Relaxed surfaces of Zr4BN2 (Cmcm)

Miller indices refer to the conventional cell with roughly a = 3.3 Å, b = 10.8 Å, c = 11.2 Å. A slab's termination, or an adsorbate's site, needn't be the most stable one. Unless it was free, the lattice is the bulk crystal's, which may come from another functional.

A (023) slab (12 B, 24 N and 48 Zr atoms), relaxed in r2SCAN:
84
Lattice="6.6553 0 0 1.6638 19.6015 0 0 0 24.1803" pbc="T T F"
Zr 1.663 16.455 7.822
Zr 3.265 19.155 7.865
Zr 6.718 19.156 7.865
Zr 3.327 2.361 7.979
Zr 6.656 2.418 8.001
Zr 3.328 5.719 8.476
Zr 6.655 5.733 8.478
N 1.664 7.142 8.703
N 4.991 7.138 8.708
N 3.289 17.212 8.925
N 6.694 17.212 8.924
N 3.328 0.443 9.039
N 6.655 0.477 9.078
B 1.669 3.672 9.098
B 4.987 3.671 9.097
Zr 3.324 8.736 9.241
Zr 6.659 8.741 9.241
N 1.663 10.347 9.247
N 4.992 10.366 9.258
Zr 3.335 11.934 9.548
Zr 6.648 11.936 9.548
B 1.664 13.803 9.55
B 4.991 13.68 9.718
Zr 4.992 18.06 10.142
Zr 3.35 15.303 10.207
Zr 6.632 15.302 10.207
Zr 1.664 18.165 10.3
Zr 1.677 1.325 10.457
Zr 4.979 1.326 10.458
Zr 3.329 3.99 10.919
Zr 6.655 3.989 10.922
Zr 1.664 6.706 11.023
Zr 4.991 6.713 11.025
Zr 1.664 10.097 11.461
Zr 4.991 10.078 11.478
N 3.328 11.65 11.739
N 6.655 11.65 11.74
B 3.325 8.257 11.834
B 6.659 8.258 11.833
N 3.326 2.001 11.929
N 6.657 2.011 11.928
Zr 1.664 13.233 12.09
Zr 4.991 13.233 12.09
N 1.662 4.852 12.252
N 4.993 4.863 12.251
B 3.324 18.208 12.347
B 6.658 18.208 12.346
N 3.328 14.815 12.441
N 6.655 14.815 12.441
Zr 1.664 16.368 12.72
Zr 4.992 16.387 12.703
Zr 3.328 0.151 13.155
Zr 6.655 0.158 13.157
Zr 1.664 2.874 13.259
Zr 4.991 2.874 13.261
Zr 3.34 5.538 13.722
Zr 6.642 5.539 13.723
Zr 1.664 8.3 13.88
Zr 4.991 8.405 14.038
Zr 3.351 11.163 13.974
Zr 6.632 11.163 13.974
B 4.992 12.785 14.462
B 1.664 12.662 14.63
Zr 3.335 14.53 14.632
Zr 6.648 14.531 14.632
N 1.665 16.119 14.933
N 4.991 16.099 14.922
Zr 3.324 17.724 14.939
Zr 6.659 17.73 14.939
B 3.332 3.193 15.083
B 6.651 3.192 15.082
N 1.664 6.387 15.102
N 4.991 6.42 15.142
N 3.289 9.253 15.256
N 6.694 9.253 15.255
N 1.663 19.324 15.477
N 4.992 19.328 15.472
Zr 1.664 1.131 15.702
Zr 4.992 1.144 15.705
Zr 1.663 4.446 16.179
Zr 4.992 4.503 16.201
Zr 3.265 7.309 16.316
Zr 6.718 7.31 16.316
Zr 1.664 10.01 16.359

A (023) slab with CO added as an adsorbate (12 B, 1 C, 24 N, 1 O and 48 Zr atoms), relaxed in r2SCAN with the first 43 atoms held:
86
Lattice="6.6553 0 0 1.6638 19.6015 0 0 0 24.1803" pbc="T T F"
Zr 1.663 16.455 6.572
Zr 3.265 19.155 6.615
Zr 6.718 19.156 6.615
Zr 3.327 2.361 6.729
Zr 6.656 2.418 6.751
Zr 3.328 5.719 7.226
Zr 6.655 5.733 7.228
N 1.664 7.142 7.453
N 4.991 7.138 7.458
N 3.289 17.212 7.675
N 6.694 17.212 7.674
N 3.328 0.443 7.789
N 6.655 0.477 7.828
B 1.669 3.672 7.848
B 4.987 3.671 7.847
Zr 3.324 8.736 7.991
Zr 6.659 8.741 7.991
N 1.663 10.347 7.997
N 4.992 10.366 8.008
Zr 3.335 11.934 8.298
Zr 6.648 11.936 8.298
B 1.664 13.803 8.3
B 4.991 13.68 8.468
Zr 4.992 18.06 8.892
Zr 3.35 15.303 8.957
Zr 6.632 15.302 8.957
Zr 1.664 18.165 9.05
Zr 1.677 1.325 9.207
Zr 4.979 1.326 9.208
Zr 3.329 3.99 9.669
Zr 6.655 3.989 9.672
Zr 1.664 6.706 9.773
Zr 4.991 6.713 9.775
Zr 1.664 10.097 10.211
Zr 4.991 10.078 10.228
N 3.328 11.65 10.489
N 6.655 11.65 10.49
B 3.325 8.257 10.584
B 6.659 8.258 10.583
N 3.326 2.001 10.679
N 6.657 2.011 10.678
Zr 1.664 13.233 10.84
Zr 4.991 13.233 10.84
N 1.663 4.852 11.002
N 4.993 4.859 10.993
B 3.324 18.211 11.095
B 6.658 18.214 11.096
N 3.328 14.813 11.191
N 6.655 14.813 11.192
Zr 4.991 16.389 11.449
Zr 1.663 16.369 11.466
Zr 3.326 0.15 11.905
Zr 6.655 0.157 11.908
Zr 1.664 2.88 12.013
Zr 4.99 2.874 12.017
Zr 3.344 5.527 12.471
Zr 6.639 5.528 12.472
Zr 1.664 8.302 12.584
Zr 4.992 8.38 12.75
Zr 3.344 11.158 12.74
Zr 6.639 11.158 12.739
B 4.991 12.772 13.21
B 1.664 12.663 13.349
Zr 3.335 14.54 13.375
Zr 6.648 14.54 13.376
N 1.664 16.115 13.688
N 4.991 16.098 13.677
Zr 3.322 17.726 13.69
Zr 6.66 17.727 13.689
B 3.325 3.206 13.836
B 6.657 3.203 13.835
N 1.664 6.4 13.845
N 4.991 6.431 13.87
N 3.262 9.203 13.998
N 6.721 9.203 13.998
N 1.665 19.325 14.226
N 4.989 19.328 14.219
Zr 1.663 1.14 14.459
Zr 4.99 1.144 14.458
Zr 4.991 4.476 14.923
Zr 1.663 4.475 14.951
Zr 3.27 7.292 15.108
Zr 6.713 7.292 15.108
Zr 1.664 9.894 15.233
C 1.664 8.234 16.421
O 1.663 6.893 16.658

A (023) slab with CO added as an adsorbate (12 B, 1 C, 24 N, 1 O and 48 Zr atoms), relaxed in r2SCAN with the first 43 atoms held:
86
Lattice="6.6553 0 0 1.6638 19.6015 0 0 0 24.1803" pbc="T T F"
Zr 1.663 16.455 6.572
Zr 3.265 19.155 6.615
Zr 6.718 19.156 6.615
Zr 3.327 2.361 6.729
Zr 6.656 2.418 6.751
Zr 3.328 5.719 7.226
Zr 6.655 5.733 7.228
N 1.664 7.142 7.453
N 4.991 7.138 7.458
N 3.289 17.212 7.675
N 6.694 17.212 7.674
N 3.328 0.443 7.789
N 6.655 0.477 7.828
B 1.669 3.672 7.848
B 4.987 3.671 7.847
Zr 3.324 8.736 7.991
Zr 6.659 8.741 7.991
N 1.663 10.347 7.997
N 4.992 10.366 8.008
Zr 3.335 11.934 8.298
Zr 6.648 11.936 8.298
B 1.664 13.803 8.3
B 4.991 13.68 8.468
Zr 4.992 18.06 8.892
Zr 3.35 15.303 8.957
Zr 6.632 15.302 8.957
Zr 1.664 18.165 9.05
Zr 1.677 1.325 9.207
Zr 4.979 1.326 9.208
Zr 3.329 3.99 9.669
Zr 6.655 3.989 9.672
Zr 1.664 6.706 9.773
Zr 4.991 6.713 9.775
Zr 1.664 10.097 10.211
Zr 4.991 10.078 10.228
N 3.328 11.65 10.489
N 6.655 11.65 10.49
B 3.325 8.257 10.584
B 6.659 8.258 10.583
N 3.326 2.001 10.679
N 6.657 2.011 10.678
Zr 1.664 13.233 10.84
Zr 4.991 13.233 10.84
N 1.659 4.842 11.012
N 4.999 4.861 11.006
B 3.321 18.211 11.122
B 6.648 18.208 11.121
N 3.324 14.813 11.194
N 6.652 14.812 11.193
Zr 4.986 16.377 11.45
Zr 1.657 16.354 11.465
Zr 3.323 0.153 11.931
Zr 6.645 0.169 11.921
Zr 1.687 2.853 12.006
Zr 4.988 2.866 11.99
Zr 3.336 5.527 12.484
Zr 6.652 5.542 12.484
Zr 1.663 8.314 12.616
Zr 3.347 11.162 12.722
Zr 6.633 11.162 12.723
Zr 4.992 8.411 12.783
B 4.99 12.778 13.217
B 1.662 12.661 13.382
Zr 3.331 14.524 13.381
Zr 6.642 14.526 13.381
N 1.658 16.118 13.668
N 4.985 16.085 13.67
Zr 3.326 17.726 13.703
Zr 6.638 17.729 13.699
B 6.655 3.048 13.764
B 3.342 3.179 13.822
N 1.679 6.412 13.833
N 4.98 6.439 13.886
N 3.285 9.241 14
N 6.695 9.236 14.004
N 1.652 19.256 14.198
N 4.948 19.269 14.232
Zr 5.003 1.163 14.488
Zr 1.568 1.151 14.585
Zr 1.638 4.326 14.985
Zr 5.022 4.45 14.954
Zr 6.727 7.283 15.047
Zr 3.254 7.289 15.05
Zr 1.662 10.001 15.108
C 6.509 2.658 15.335
O 1.086 2.612 16.127

A (130) slab with CO added as an adsorbate (8 B, 1 C, 16 N, 1 O and 32 Zr atoms), relaxed in r2SCAN with the first 28 atoms held:
58
Lattice="7.3304 0 0 0 11.1732 0 0 0 23.9439" pbc="T T F"
Zr 4.326 8.38 6.34
B 1.955 8.38 6.419
Zr 7.197 6.935 6.765
Zr 7.197 9.824 6.765
N 4.943 6.328 6.852
N 4.943 10.431 6.852
N 0.543 0.691 7.221
N 0.543 4.895 7.221
Zr 2.718 5.685 7.202
Zr 2.718 11.075 7.202
Zr 5.684 1.201 7.568
Zr 5.684 4.386 7.568
Zr 1.188 2.793 7.747
B 3.647 2.793 7.709
Zr 2.09 8.38 8.76
B 7.005 8.38 8.782
Zr 4.935 6.913 9.141
Zr 4.935 9.846 9.141
N 2.719 6.295 9.291
N 2.719 10.465 9.291
Zr 0.512 5.591 9.533
Zr 0.512 11.168 9.533
N 5.641 0.711 9.697
N 5.641 4.876 9.697
Zr 3.438 1.3 9.925
Zr 3.438 4.286 9.925
B 1.351 2.793 10.182
Zr 6.292 2.793 10.27
Zr 7.175 8.38 11.151
B 4.79 8.392 11.253
Zr 2.715 6.885 11.489
Zr 2.684 9.872 11.484
N 0.517 6.309 11.735
N 0.49 10.467 11.732
Zr 5.644 5.576 11.906
Zr 5.614 11.169 11.898
N 3.391 0.685 12.192
N 3.435 4.873 12.185
Zr 1.183 1.335 12.308
Zr 1.216 4.266 12.294
B 6.442 2.811 12.716
Zr 4.045 2.773 12.807
B 2.465 8.439 13.686
Zr 4.947 8.374 13.654
Zr 0.497 6.859 13.845
Zr 0.428 9.963 13.848
N 5.62 10.413 14.106
N 5.641 6.318 14.162
Zr 3.378 0.048 14.302
Zr 3.422 5.492 14.295
N 1.141 0.71 14.578
N 1.231 4.919 14.573
Zr 6.39 4.344 14.651
Zr 6.221 1.293 14.758
Zr 1.797 2.797 15.098
C 3.935 2.024 15.237
B 4.162 3.511 15.248
O 4.483 0.948 15.977

A (130) slab (8 B, 16 N and 32 Zr atoms), relaxed in r2SCAN with the first 28 atoms held:
56
Lattice="7.3304 0 0 0 11.1732 0 0 0 23.9439" pbc="T T F"
Zr 4.326 8.38 6.34
B 1.955 8.38 6.419
Zr 7.197 6.935 6.765
Zr 7.197 9.824 6.765
N 4.943 6.328 6.852
N 4.943 10.431 6.852
N 0.543 0.691 7.221
N 0.543 4.895 7.221
Zr 2.718 5.685 7.202
Zr 2.718 11.075 7.202
Zr 5.684 1.201 7.568
Zr 5.684 4.386 7.568
Zr 1.188 2.793 7.747
B 3.647 2.793 7.709
Zr 2.09 8.38 8.76
B 7.005 8.38 8.782
Zr 4.935 6.913 9.141
Zr 4.935 9.846 9.141
N 2.719 6.295 9.291
N 2.719 10.465 9.291
Zr 0.512 5.591 9.533
Zr 0.512 11.168 9.533
N 5.641 0.711 9.697
N 5.641 4.876 9.697
Zr 3.438 1.3 9.925
Zr 3.438 4.286 9.925
B 1.351 2.793 10.182
Zr 6.292 2.793 10.27
Zr 7.167 8.379 11.175
B 4.777 8.383 11.261
Zr 2.693 6.888 11.52
Zr 2.69 9.874 11.519
N 0.491 6.299 11.748
N 0.488 10.462 11.745
Zr 5.615 0.002 11.91
Zr 5.621 5.579 11.911
N 3.409 0.71 12.152
N 3.413 4.88 12.154
Zr 1.191 1.328 12.303
Zr 1.196 4.26 12.301
Zr 4.039 2.793 12.683
B 6.454 2.802 12.661
B 2.484 8.387 13.733
Zr 4.944 8.381 13.697
Zr 0.449 6.788 13.876
Zr 0.445 9.973 13.873
Zr 3.407 0.094 14.238
Zr 3.416 5.483 14.244
N 5.589 6.278 14.222
N 5.586 10.481 14.224
N 1.182 0.744 14.59
N 1.192 4.846 14.593
Zr 6.259 1.35 14.676
Zr 6.268 4.24 14.679
B 4.176 2.808 15.022
Zr 1.805 2.794 15.104

A (023) slab with O added as an adsorbate (12 B, 24 N, 1 O and 48 Zr atoms), relaxed in r2SCAN with the first 43 atoms held:
85
Lattice="6.6553 0 0 1.6638 19.6015 0 0 0 24.1803" pbc="T T F"
Zr 1.663 16.455 6.572
Zr 3.265 19.155 6.615
Zr 6.718 19.156 6.615
Zr 3.327 2.361 6.729
Zr 6.656 2.418 6.751
Zr 3.328 5.719 7.226
Zr 6.655 5.733 7.228
N 1.664 7.142 7.453
N 4.991 7.138 7.458
N 3.289 17.212 7.675
N 6.694 17.212 7.674
N 3.328 0.443 7.789
N 6.655 0.477 7.828
B 1.669 3.672 7.848
B 4.987 3.671 7.847
Zr 3.324 8.736 7.991
Zr 6.659 8.741 7.991
N 1.663 10.347 7.997
N 4.992 10.366 8.008
Zr 3.335 11.934 8.298
Zr 6.648 11.936 8.298
B 1.664 13.803 8.3
B 4.991 13.68 8.468
Zr 4.992 18.06 8.892
Zr 3.35 15.303 8.957
Zr 6.632 15.302 8.957
Zr 1.664 18.165 9.05
Zr 1.677 1.325 9.207
Zr 4.979 1.326 9.208
Zr 3.329 3.99 9.669
Zr 6.655 3.989 9.672
Zr 1.664 6.706 9.773
Zr 4.991 6.713 9.775
Zr 1.664 10.097 10.211
Zr 4.991 10.078 10.228
N 3.328 11.65 10.489
N 6.655 11.65 10.49
B 3.325 8.257 10.584
B 6.659 8.258 10.583
N 3.326 2.001 10.679
N 6.657 2.011 10.678
Zr 1.664 13.233 10.84
Zr 4.991 13.233 10.84
N 1.662 4.862 11.01
N 4.994 4.866 11.007
B 3.324 18.204 11.102
B 6.658 18.205 11.103
N 3.327 14.811 11.198
N 6.655 14.811 11.198
Zr 1.664 16.366 11.471
Zr 4.991 16.383 11.453
Zr 3.328 0.149 11.905
Zr 6.654 0.157 11.907
Zr 1.664 2.879 12.012
Zr 4.99 2.876 12.015
Zr 3.342 5.533 12.481
Zr 6.64 5.534 12.482
Zr 1.664 8.3 12.602
Zr 3.355 11.159 12.716
Zr 6.628 11.159 12.716
Zr 4.992 8.374 12.776
B 4.991 12.779 13.209
B 1.664 12.644 13.406
Zr 3.334 14.523 13.386
Zr 6.649 14.524 13.386
N 1.665 16.117 13.683
N 4.991 16.096 13.67
Zr 3.324 17.725 13.69
Zr 6.659 17.729 13.689
B 3.335 3.197 13.837
B 6.647 3.197 13.835
N 1.664 6.418 13.886
N 4.991 6.416 13.886
N 3.276 9.236 14.008
N 6.706 9.237 14.007
N 1.662 19.321 14.225
N 4.993 19.324 14.22
Zr 1.664 1.133 14.451
Zr 4.991 1.146 14.457
Zr 1.662 4.43 14.932
Zr 4.991 4.531 14.972
Zr 3.255 7.321 15.123
Zr 6.728 7.322 15.123
Zr 1.664 10.003 15.088
O 1.663 8.295 16.236

A (130) slab with O added as an adsorbate (8 B, 16 N, 1 O and 32 Zr atoms), relaxed in r2SCAN with the first 28 atoms held:
57
Lattice="7.3304 0 0 0 11.1732 0 0 0 23.9439" pbc="T T F"
Zr 4.326 8.38 6.34
B 1.955 8.38 6.419
Zr 7.197 6.935 6.765
Zr 7.197 9.824 6.765
N 4.943 6.328 6.852
N 4.943 10.431 6.852
N 0.543 0.691 7.221
N 0.543 4.895 7.221
Zr 2.718 5.685 7.202
Zr 2.718 11.075 7.202
Zr 5.684 1.201 7.568
Zr 5.684 4.386 7.568
Zr 1.188 2.793 7.747
B 3.647 2.793 7.709
Zr 2.09 8.38 8.76
B 7.005 8.38 8.782
Zr 4.935 6.913 9.141
Zr 4.935 9.846 9.141
N 2.719 6.295 9.291
N 2.719 10.465 9.291
Zr 0.512 5.591 9.533
Zr 0.512 11.168 9.533
N 5.641 0.711 9.697
N 5.641 4.876 9.697
Zr 3.438 1.3 9.925
Zr 3.438 4.286 9.925
B 1.351 2.793 10.182
Zr 6.292 2.793 10.27
Zr 7.164 8.38 11.169
B 4.772 8.377 11.255
Zr 2.706 6.885 11.511
Zr 2.674 9.877 11.503
N 0.475 10.465 11.739
N 0.508 6.308 11.751
Zr 5.602 0 11.913
Zr 5.625 5.579 11.917
N 3.398 0.703 12.156
N 3.422 4.875 12.172
Zr 1.172 1.337 12.315
Zr 1.199 4.257 12.31
Zr 4.051 2.782 12.694
B 6.46 2.797 12.688
Zr 4.934 8.372 13.687
B 2.469 8.504 13.737
Zr 0.474 6.819 13.862
Zr 0.415 9.969 13.855
Zr 3.376 0 14.211
N 5.602 6.297 14.203
N 5.545 10.462 14.22
Zr 3.454 5.396 14.285
N 1.194 0.715 14.536
N 1.256 4.882 14.541
Zr 6.335 4.272 14.731
Zr 6.26 1.342 14.758
B 4.147 3.101 14.973
Zr 1.758 2.775 15.139
O 7.186 2.793 15.971

A (130) slab with O added as an adsorbate (8 B, 16 N, 1 O and 32 Zr atoms), relaxed in r2SCAN with the first 28 atoms held:
57
Lattice="7.3304 0 0 0 11.1732 0 0 0 23.9439" pbc="T T F"
Zr 4.326 8.38 6.34
B 1.955 8.38 6.419
Zr 7.197 6.935 6.765
Zr 7.197 9.824 6.765
N 4.943 6.328 6.852
N 4.943 10.431 6.852
N 0.543 0.691 7.221
N 0.543 4.895 7.221
Zr 2.718 5.685 7.202
Zr 2.718 11.075 7.202
Zr 5.684 1.201 7.568
Zr 5.684 4.386 7.568
Zr 1.188 2.793 7.747
B 3.647 2.793 7.709
Zr 2.09 8.38 8.76
B 7.005 8.38 8.782
Zr 4.935 6.913 9.141
Zr 4.935 9.846 9.141
N 2.719 6.295 9.291
N 2.719 10.465 9.291
Zr 0.512 5.591 9.533
Zr 0.512 11.168 9.533
N 5.641 0.711 9.697
N 5.641 4.876 9.697
Zr 3.438 1.3 9.925
Zr 3.438 4.286 9.925
B 1.351 2.793 10.182
Zr 6.292 2.793 10.27
Zr 7.179 8.379 11.178
B 4.802 8.384 11.263
Zr 2.682 6.883 11.525
Zr 2.683 9.876 11.525
N 0.495 6.296 11.764
N 0.497 10.461 11.765
Zr 5.629 5.596 11.91
Zr 5.628 11.156 11.91
N 3.413 0.709 12.157
N 3.413 4.878 12.16
Zr 1.182 1.317 12.309
Zr 1.182 4.267 12.307
Zr 4.03 2.793 12.676
B 6.455 2.803 12.66
B 2.526 8.37 13.695
Zr 5.028 8.379 13.744
Zr 0.437 6.828 13.973
Zr 0.442 9.926 13.973
Zr 3.411 0.09 14.229
Zr 3.407 5.504 14.229
N 5.52 6.16 14.157
N 5.526 10.595 14.159
N 1.189 0.747 14.59
N 1.186 4.836 14.593
Zr 6.265 1.367 14.673
Zr 6.263 4.215 14.671
B 4.165 2.774 15.015
O 6.868 8.377 14.97
Zr 1.807 2.79 15.122

A (023) slab with H added as an adsorbate (12 B, 1 H, 24 N and 48 Zr atoms), relaxed in r2SCAN with the first 43 atoms held:
85
Lattice="6.6553 0 0 1.6638 19.6015 0 0 0 24.1803" pbc="T T F"
Zr 1.663 16.455 6.572
Zr 3.265 19.155 6.615
Zr 6.718 19.156 6.615
Zr 3.327 2.361 6.729
Zr 6.656 2.418 6.751
Zr 3.328 5.719 7.226
Zr 6.655 5.733 7.228
N 1.664 7.142 7.453
N 4.991 7.138 7.458
N 3.289 17.212 7.675
N 6.694 17.212 7.674
N 3.328 0.443 7.789
N 6.655 0.477 7.828
B 1.669 3.672 7.848
B 4.987 3.671 7.847
Zr 3.324 8.736 7.991
Zr 6.659 8.741 7.991
N 1.663 10.347 7.997
N 4.992 10.366 8.008
Zr 3.335 11.934 8.298
Zr 6.648 11.936 8.298
B 1.664 13.803 8.3
B 4.991 13.68 8.468
Zr 4.992 18.06 8.892
Zr 3.35 15.303 8.957
Zr 6.632 15.302 8.957
Zr 1.664 18.165 9.05
Zr 1.677 1.325 9.207
Zr 4.979 1.326 9.208
Zr 3.329 3.99 9.669
Zr 6.655 3.989 9.672
Zr 1.664 6.706 9.773
Zr 4.991 6.713 9.775
Zr 1.664 10.097 10.211
Zr 4.991 10.078 10.228
N 3.328 11.65 10.489
N 6.655 11.65 10.49
B 3.325 8.257 10.584
B 6.659 8.258 10.583
N 3.326 2.001 10.679
N 6.657 2.011 10.678
Zr 1.664 13.233 10.84
Zr 4.991 13.233 10.84
N 1.661 4.851 11.004
N 4.994 4.859 11.002
B 3.323 18.208 11.101
B 6.659 18.208 11.102
N 3.328 14.815 11.194
N 6.655 14.814 11.193
Zr 1.664 16.369 11.47
Zr 4.991 16.385 11.451
Zr 3.327 0.149 11.906
Zr 6.654 0.158 11.911
Zr 1.663 2.875 12.012
Zr 4.988 2.873 12.013
Zr 3.339 5.536 12.458
Zr 6.641 5.531 12.485
Zr 1.662 8.297 12.628
Zr 3.353 11.162 12.724
Zr 6.633 11.158 12.726
Zr 4.987 8.404 12.793
B 4.994 12.786 13.215
B 1.666 12.663 13.385
Zr 3.335 14.528 13.384
Zr 6.649 14.531 13.383
N 1.665 16.117 13.687
N 4.991 16.098 13.67
Zr 3.322 17.723 13.69
Zr 6.661 17.728 13.689
B 6.646 3.146 13.82
B 3.329 3.202 13.832
N 1.672 6.375 13.861
N 4.979 6.404 13.893
N 6.694 9.249 14.006
N 3.284 9.277 14.007
N 1.662 19.319 14.229
N 4.992 19.329 14.218
Zr 1.662 1.134 14.459
Zr 4.993 1.145 14.462
Zr 1.657 4.433 14.933
Zr 4.99 4.488 14.951
Zr 3.263 7.293 15.057
Zr 6.709 7.309 15.054
Zr 1.671 10.011 15.107
H 3.309 5.384 15.971

A (023) slab with H added as an adsorbate (12 B, 1 H, 24 N and 48 Zr atoms), relaxed in r2SCAN with the first 43 atoms held:
85
Lattice="6.6553 0 0 1.6638 19.6015 0 0 0 24.1803" pbc="T T F"
Zr 1.663 16.455 6.572
Zr 3.265 19.155 6.615
Zr 6.718 19.156 6.615
Zr 3.327 2.361 6.729
Zr 6.656 2.418 6.751
Zr 3.328 5.719 7.226
Zr 6.655 5.733 7.228
N 1.664 7.142 7.453
N 4.991 7.138 7.458
N 3.289 17.212 7.675
N 6.694 17.212 7.674
N 3.328 0.443 7.789
N 6.655 0.477 7.828
B 1.669 3.672 7.848
B 4.987 3.671 7.847
Zr 3.324 8.736 7.991
Zr 6.659 8.741 7.991
N 1.663 10.347 7.997
N 4.992 10.366 8.008
Zr 3.335 11.934 8.298
Zr 6.648 11.936 8.298
B 1.664 13.803 8.3
B 4.991 13.68 8.468
Zr 4.992 18.06 8.892
Zr 3.35 15.303 8.957
Zr 6.632 15.302 8.957
Zr 1.664 18.165 9.05
Zr 1.677 1.325 9.207
Zr 4.979 1.326 9.208
Zr 3.329 3.99 9.669
Zr 6.655 3.989 9.672
Zr 1.664 6.706 9.773
Zr 4.991 6.713 9.775
Zr 1.664 10.097 10.211
Zr 4.991 10.078 10.228
N 3.328 11.65 10.489
N 6.655 11.65 10.49
B 3.325 8.257 10.584
B 6.659 8.258 10.583
N 3.326 2.001 10.679
N 6.657 2.011 10.678
Zr 1.664 13.233 10.84
Zr 4.991 13.233 10.84
N 1.662 4.85 10.998
N 4.993 4.866 11.002
B 3.324 18.211 11.102
B 6.659 18.209 11.1
N 3.329 14.816 11.193
N 6.654 14.816 11.193
Zr 1.664 16.37 11.469
Zr 4.992 16.388 11.451
Zr 3.329 0.15 11.905
Zr 6.653 0.158 11.908
Zr 1.665 2.874 12.014
Zr 4.991 2.874 12.007
Zr 3.33 5.532 12.464
Zr 6.652 5.533 12.466
Zr 1.664 8.299 12.625
Zr 3.346 11.162 12.727
Zr 6.637 11.163 12.726
Zr 4.991 8.413 12.802
B 4.991 12.783 13.218
B 1.664 12.667 13.373
Zr 3.335 14.534 13.381
Zr 6.648 14.535 13.381
N 1.665 16.118 13.685
N 4.99 16.1 13.67
Zr 3.323 17.728 13.689
Zr 6.659 17.735 13.69
B 3.336 3.196 13.835
B 6.647 3.195 13.834
N 4.991 6.403 13.789
N 1.664 6.395 13.866
N 3.277 9.246 14.012
N 6.705 9.247 14.011
N 1.66 19.326 14.227
N 4.996 19.329 14.22
Zr 1.664 1.136 14.458
Zr 4.99 1.155 14.461
Zr 1.663 4.436 14.916
Zr 4.992 4.545 14.959
Zr 3.302 7.27 15.072
Zr 6.682 7.27 15.072
Zr 1.664 9.978 15.124
H 4.992 6.521 16.261

A (130) slab with H added as an adsorbate (8 B, 1 H, 16 N and 32 Zr atoms), relaxed in r2SCAN with the first 28 atoms held:
57
Lattice="7.3304 0 0 0 11.1732 0 0 0 23.9439" pbc="T T F"
Zr 4.326 8.38 6.34
B 1.955 8.38 6.419
Zr 7.197 6.935 6.765
Zr 7.197 9.824 6.765
N 4.943 6.328 6.852
N 4.943 10.431 6.852
N 0.543 0.691 7.221
N 0.543 4.895 7.221
Zr 2.718 5.685 7.202
Zr 2.718 11.075 7.202
Zr 5.684 1.201 7.568
Zr 5.684 4.386 7.568
Zr 1.188 2.793 7.747
B 3.647 2.793 7.709
Zr 2.09 8.38 8.76
B 7.005 8.38 8.782
Zr 4.935 6.913 9.141
Zr 4.935 9.846 9.141
N 2.719 6.295 9.291
N 2.719 10.465 9.291
Zr 0.512 5.591 9.533
Zr 0.512 11.168 9.533
N 5.641 0.711 9.697
N 5.641 4.876 9.697
Zr 3.438 1.3 9.925
Zr 3.438 4.286 9.925
B 1.351 2.793 10.182
Zr 6.292 2.793 10.27
Zr 7.163 8.38 11.17
B 4.772 8.38 11.255
Zr 2.69 6.886 11.516
Zr 2.689 9.875 11.516
N 0.486 6.3 11.743
N 0.484 10.461 11.741
Zr 5.614 0.002 11.913
Zr 5.614 5.586 11.913
N 3.408 0.711 12.154
N 3.41 4.877 12.156
Zr 1.191 1.327 12.304
Zr 1.193 4.26 12.303
Zr 4.048 2.792 12.69
B 6.464 2.787 12.685
B 2.472 8.388 13.726
Zr 4.932 8.38 13.695
Zr 0.439 6.795 13.862
Zr 0.438 9.966 13.86
Zr 3.403 0.101 14.241
Zr 3.407 5.477 14.244
N 5.562 6.278 14.21
N 5.558 10.482 14.211
N 1.176 0.736 14.583
N 1.18 4.851 14.583
Zr 6.264 1.322 14.719
Zr 6.27 4.266 14.717
B 4.177 2.809 15.019
Zr 1.792 2.793 15.076
H 7.144 2.793 15.95

A (130) slab with H added as an adsorbate (8 B, 1 H, 16 N and 32 Zr atoms), relaxed in r2SCAN with the first 28 atoms held:
57
Lattice="7.3304 0 0 0 11.1732 0 0 0 23.9439" pbc="T T F"
Zr 4.326 8.38 6.34
B 1.955 8.38 6.419
Zr 7.197 6.935 6.765
Zr 7.197 9.824 6.765
N 4.943 6.328 6.852
N 4.943 10.431 6.852
N 0.543 0.691 7.221
N 0.543 4.895 7.221
Zr 2.718 5.685 7.202
Zr 2.718 11.075 7.202
Zr 5.684 1.201 7.568
Zr 5.684 4.386 7.568
Zr 1.188 2.793 7.747
B 3.647 2.793 7.709
Zr 2.09 8.38 8.76
B 7.005 8.38 8.782
Zr 4.935 6.913 9.141
Zr 4.935 9.846 9.141
N 2.719 6.295 9.291
N 2.719 10.465 9.291
Zr 0.512 5.591 9.533
Zr 0.512 11.168 9.533
N 5.641 0.711 9.697
N 5.641 4.876 9.697
Zr 3.438 1.3 9.925
Zr 3.438 4.286 9.925
B 1.351 2.793 10.182
Zr 6.292 2.793 10.27
Zr 7.176 8.38 11.181
B 4.79 8.378 11.271
Zr 2.689 6.886 11.522
Zr 2.689 9.875 11.523
N 0.497 6.304 11.762
N 0.496 10.457 11.762
Zr 5.627 0.002 11.909
Zr 5.626 5.587 11.908
N 3.413 0.708 12.153
N 3.414 4.88 12.154
Zr 1.188 1.327 12.297
Zr 1.189 4.26 12.295
Zr 4.036 2.792 12.679
B 6.454 2.786 12.658
B 2.493 8.38 13.714
Zr 4.98 8.38 13.707
Zr 0.446 6.809 13.917
Zr 0.447 9.95 13.917
Zr 3.413 0.097 14.232
Zr 3.414 5.487 14.232
N 5.555 6.231 14.192
N 5.553 10.528 14.193
N 1.189 0.742 14.575
N 1.188 4.844 14.575
Zr 6.26 1.361 14.666
Zr 6.263 4.224 14.661
H 6.893 8.38 14.85
B 4.159 2.796 15.016
Zr 1.795 2.793 15.105
